Relaxed surfaces of AsCu3 (I4/mmm)

Miller indices refer to the conventional cell with roughly a = 3.7 Å, c = 7.5 Å. A slab's termination, or an adsorbate's site, needn't be the most stable one. Unless it was free, the lattice is the bulk crystal's, which may come from another functional.

A (101) slab (6 As and 18 Cu atoms), relaxed in r2SCAN with the first 10 atoms held:
24
Lattice="4.5893 0 0 -1.6303 6.75 0 0 0 24.0763" pbc="T T F"
Cu 3.925 0.291 10.382
Cu 0.815 3.666 10.382
As 1.63 1.297 11.21
As 3.11 4.672 11.21
Cu 3.925 2.303 12.038
Cu 0.815 5.678 12.038
Cu 1.63 3.309 12.866
Cu -1.479 6.684 12.866
Cu 2.445 0.94 13.694
Cu -0.664 4.315 13.694
Cu -1.077 6.676 7.671
As -0.238 4.259 7.754
As 2.937 0.708 8.01
Cu 1.018 2.286 8.298
Cu 2.069 4.785 8.492
Cu 3.26 2.692 9.442
Cu 0.103 5.943 9.636
Cu 0.152 1.909 14.341
As 1.63 5.317 14.602
Cu 2.544 2.93 15.222
Cu -0.623 6.3 15.333
Cu 0.281 3.753 15.903
Cu 3.357 0.718 16.053
As 1.077 1.561 16.689

A (101) slab (6 As and 18 Cu atoms), relaxed in r2SCAN with the first 15 atoms held:
24
Lattice="4.5893 0 0 -1.6303 6.75 0 0 0 24.0763" pbc="T T F"
Cu -1.077 6.676 6.421
As -0.238 4.259 6.504
As 2.937 0.708 6.76
Cu 1.018 2.286 7.048
Cu 2.069 4.785 7.242
Cu 3.26 2.692 8.192
Cu 0.103 5.943 8.386
Cu 3.925 0.291 9.132
Cu 0.815 3.666 9.132
As 1.63 1.297 9.96
As 3.11 4.672 9.96
Cu 3.925 2.303 10.788
Cu 0.815 5.678 10.788
Cu 1.63 3.309 11.616
Cu -1.479 6.684 11.616
Cu 2.421 0.957 12.327
Cu -0.668 4.319 12.377
Cu 0.144 1.908 13.073
As 1.648 5.316 13.332
Cu 2.551 2.92 13.942
Cu -0.597 6.305 14.045
Cu 0.283 3.765 14.604
Cu 3.34 0.696 14.731
As 1.064 1.566 15.4

A (101) slab with S added as an adsorbate (12 As, 36 Cu and 1 S atoms), relaxed in r2SCAN with the first 30 atoms held:
49
Lattice="2.959 6.75 0 -6.2195 6.75 0 0 0 24.0763" pbc="T T F"
Cu -5.666 6.676 6.421
Cu -1.077 6.676 6.421
As -0.238 4.259 6.504
As -1.868 11.009 6.504
As -3.282 7.458 6.76
As 1.307 7.458 6.76
Cu -5.201 9.036 7.048
Cu -0.612 9.036 7.048
Cu -2.52 4.785 7.242
Cu 2.069 4.785 7.242
Cu -1.33 2.692 8.192
Cu -2.96 9.442 8.192
Cu -4.487 5.943 8.386
Cu 0.103 5.943 8.386
Cu 0.815 3.666 9.132
Cu -2.295 7.041 9.132
Cu 2.295 7.041 9.132
Cu -0.815 10.416 9.132
As -1.479 4.672 9.96
As -4.589 8.047 9.96
As 0 8.047 9.96
As -3.11 11.422 9.96
Cu -0.664 2.303 10.788
Cu -3.774 5.678 10.788
Cu 0.815 5.678 10.788
Cu -2.295 9.053 10.788
Cu -2.959 3.309 11.616
Cu -6.069 6.684 11.616
Cu -1.479 6.684 11.616
Cu -4.589 10.059 11.616
Cu 0.785 7.737 12.334
Cu -0.694 4.288 12.386
Cu -3.845 7.721 12.425
Cu -2.234 11.052 12.373
Cu 0.122 1.916 13.113
As 1.521 5.382 13.085
Cu -1.479 8.686 13.106
As -2.92 5.293 13.32
Cu -2.071 2.944 13.982
Cu -0.633 6.275 14.029
Cu -3.605 9.75 14.05
Cu -5.329 6.149 14.199
Cu 0.347 3.818 14.612
Cu -2.852 7.402 14.731
Cu 1.685 7.407 14.748
Cu -1.293 10.503 14.847
As -5.11 8.274 15.317
As -0.504 8.245 15.41
S -3.104 11.328 15.726

A (101) slab with S added as an adsorbate (12 As, 36 Cu and 1 S atoms), relaxed in r2SCAN with the first 30 atoms held:
49
Lattice="2.959 6.75 0 -6.2195 6.75 0 0 0 24.0763" pbc="T T F"
As -5.142 8.311 6.137
As -0.553 8.311 6.137
Cu -2.863 7.468 6.773
Cu 1.727 7.468 6.773
Cu 0.281 3.753 6.923
Cu -1.349 10.503 6.923
Cu -5.213 6.3 7.494
Cu -0.623 6.3 7.494
Cu -2.045 2.93 7.605
Cu -3.676 9.68 7.605
As -2.959 5.317 8.224
As 1.63 5.317 8.224
Cu 0.152 1.909 8.485
Cu -1.479 8.659 8.485
Cu -0.664 4.315 9.132
Cu -3.774 7.69 9.132
Cu 0.815 7.69 9.132
Cu -2.295 11.065 9.132
Cu -2.959 3.309 9.96
Cu -6.069 6.684 9.96
Cu -1.479 6.684 9.96
Cu -4.589 10.059 9.96
Cu -0.664 2.303 10.788
Cu -3.774 5.678 10.788
Cu 0.815 5.678 10.788
Cu -2.295 9.053 10.788
As -1.479 4.672 11.616
As -4.589 8.047 11.616
As 0 8.047 11.616
As -3.11 11.422 11.616
Cu 2.228 7.076 12.368
Cu 0.922 3.617 12.455
Cu -0.797 10.269 12.53
Cu -2.156 7.111 12.561
Cu -4.476 5.954 13.116
Cu -1.255 2.666 13.341
Cu 0.151 5.849 13.375
Cu -3.07 9.396 13.385
Cu -2.271 4.993 13.994
Cu -5.304 8.815 14.554
Cu -4.17 11.346 14.605
As 1.911 7.156 14.79
As -3.225 7.41 14.806
As -1.677 10.794 14.835
As -0.296 4.142 15.263
Cu -5.238 6.277 15.394
Cu -2.589 3.083 15.479
Cu -1.127 6.589 15.451
S 0.415 7.839 16.386

A (101) slab (12 As and 36 Cu atoms), relaxed in HSE06+D4 with the first 30 atoms held:
48
Lattice="2.959 6.75 0 -6.2195 6.75 0 0 0 24.0763" pbc="T T F"
Cu -5.666 6.676 6.421
Cu -1.077 6.676 6.421
As -0.238 4.259 6.504
As -1.868 11.009 6.504
As -3.282 7.458 6.76
As 1.307 7.458 6.76
Cu -5.201 9.036 7.048
Cu -0.612 9.036 7.048
Cu -2.52 4.785 7.242
Cu 2.069 4.785 7.242
Cu -1.33 2.692 8.192
Cu -2.96 9.442 8.192
Cu -4.487 5.943 8.386
Cu 0.103 5.943 8.386
Cu 0.815 3.666 9.132
Cu -2.295 7.041 9.132
Cu 2.295 7.041 9.132
Cu -0.815 10.416 9.132
As -1.479 4.672 9.96
As -4.589 8.047 9.96
As 0 8.047 9.96
As -3.11 11.422 9.96
Cu -0.664 2.303 10.788
Cu -3.774 5.678 10.788
Cu 0.815 5.678 10.788
Cu -2.295 9.053 10.788
Cu -2.959 3.309 11.616
Cu -6.069 6.684 11.616
Cu -1.479 6.684 11.616
Cu -4.589 10.059 11.616
Cu -3.804 7.701 12.331
Cu 0.786 7.701 12.331
Cu -0.675 4.322 12.363
Cu -2.305 11.072 12.363
Cu 0.141 1.916 13.081
Cu -1.489 8.666 13.081
As -2.982 5.331 13.233
As 1.608 5.331 13.233
Cu -2.023 2.936 13.948
Cu -3.653 9.686 13.948
Cu -5.202 6.279 14.051
Cu -0.613 6.279 14.051
Cu 0.318 3.802 14.635
Cu -1.313 10.552 14.635
Cu -2.878 7.416 14.768
Cu 1.712 7.416 14.768
As -5.149 8.317 15.353
As -0.559 8.317 15.353

A (101) slab with S added as an adsorbate (12 As, 36 Cu and 1 S atoms), relaxed in HSE06+D4 with the first 30 atoms held:
49
Lattice="2.959 6.75 0 -6.2195 6.75 0 0 0 24.0763" pbc="T T F"
Cu -5.666 6.676 6.421
Cu -1.077 6.676 6.421
As -0.238 4.259 6.504
As -1.868 11.009 6.504
As -3.282 7.458 6.76
As 1.307 7.458 6.76
Cu -5.201 9.036 7.048
Cu -0.612 9.036 7.048
Cu -2.52 4.785 7.242
Cu 2.069 4.785 7.242
Cu -1.33 2.692 8.192
Cu -2.96 9.442 8.192
Cu -4.487 5.943 8.386
Cu 0.103 5.943 8.386
Cu 0.815 3.666 9.132
Cu -2.295 7.041 9.132
Cu 2.295 7.041 9.132
Cu -0.815 10.416 9.132
As -1.479 4.672 9.96
As -4.589 8.047 9.96
As 0 8.047 9.96
As -3.11 11.422 9.96
Cu -0.664 2.303 10.788
Cu -3.774 5.678 10.788
Cu 0.815 5.678 10.788
Cu -2.295 9.053 10.788
Cu -2.959 3.309 11.616
Cu -6.069 6.684 11.616
Cu -1.479 6.684 11.616
Cu -4.589 10.059 11.616
Cu -2.22 11.054 12.335
Cu -0.673 4.291 12.396
Cu 0.802 7.731 12.355
Cu -3.854 7.693 12.46
As 1.511 5.374 13.036
Cu 0.11 1.956 13.12
Cu -1.452 8.677 13.101
As -2.962 5.297 13.243
Cu -2.053 2.993 13.995
Cu -0.615 6.23 14.03
Cu -3.545 9.729 13.975
Cu -5.297 6.065 14.193
Cu 0.529 3.86 14.719
Cu -2.767 7.353 14.778
Cu 1.767 7.357 14.781
Cu -1.309 10.487 14.93
As -5.012 8.213 15.188
As -0.422 8.23 15.337
S -3.231 11.301 15.68
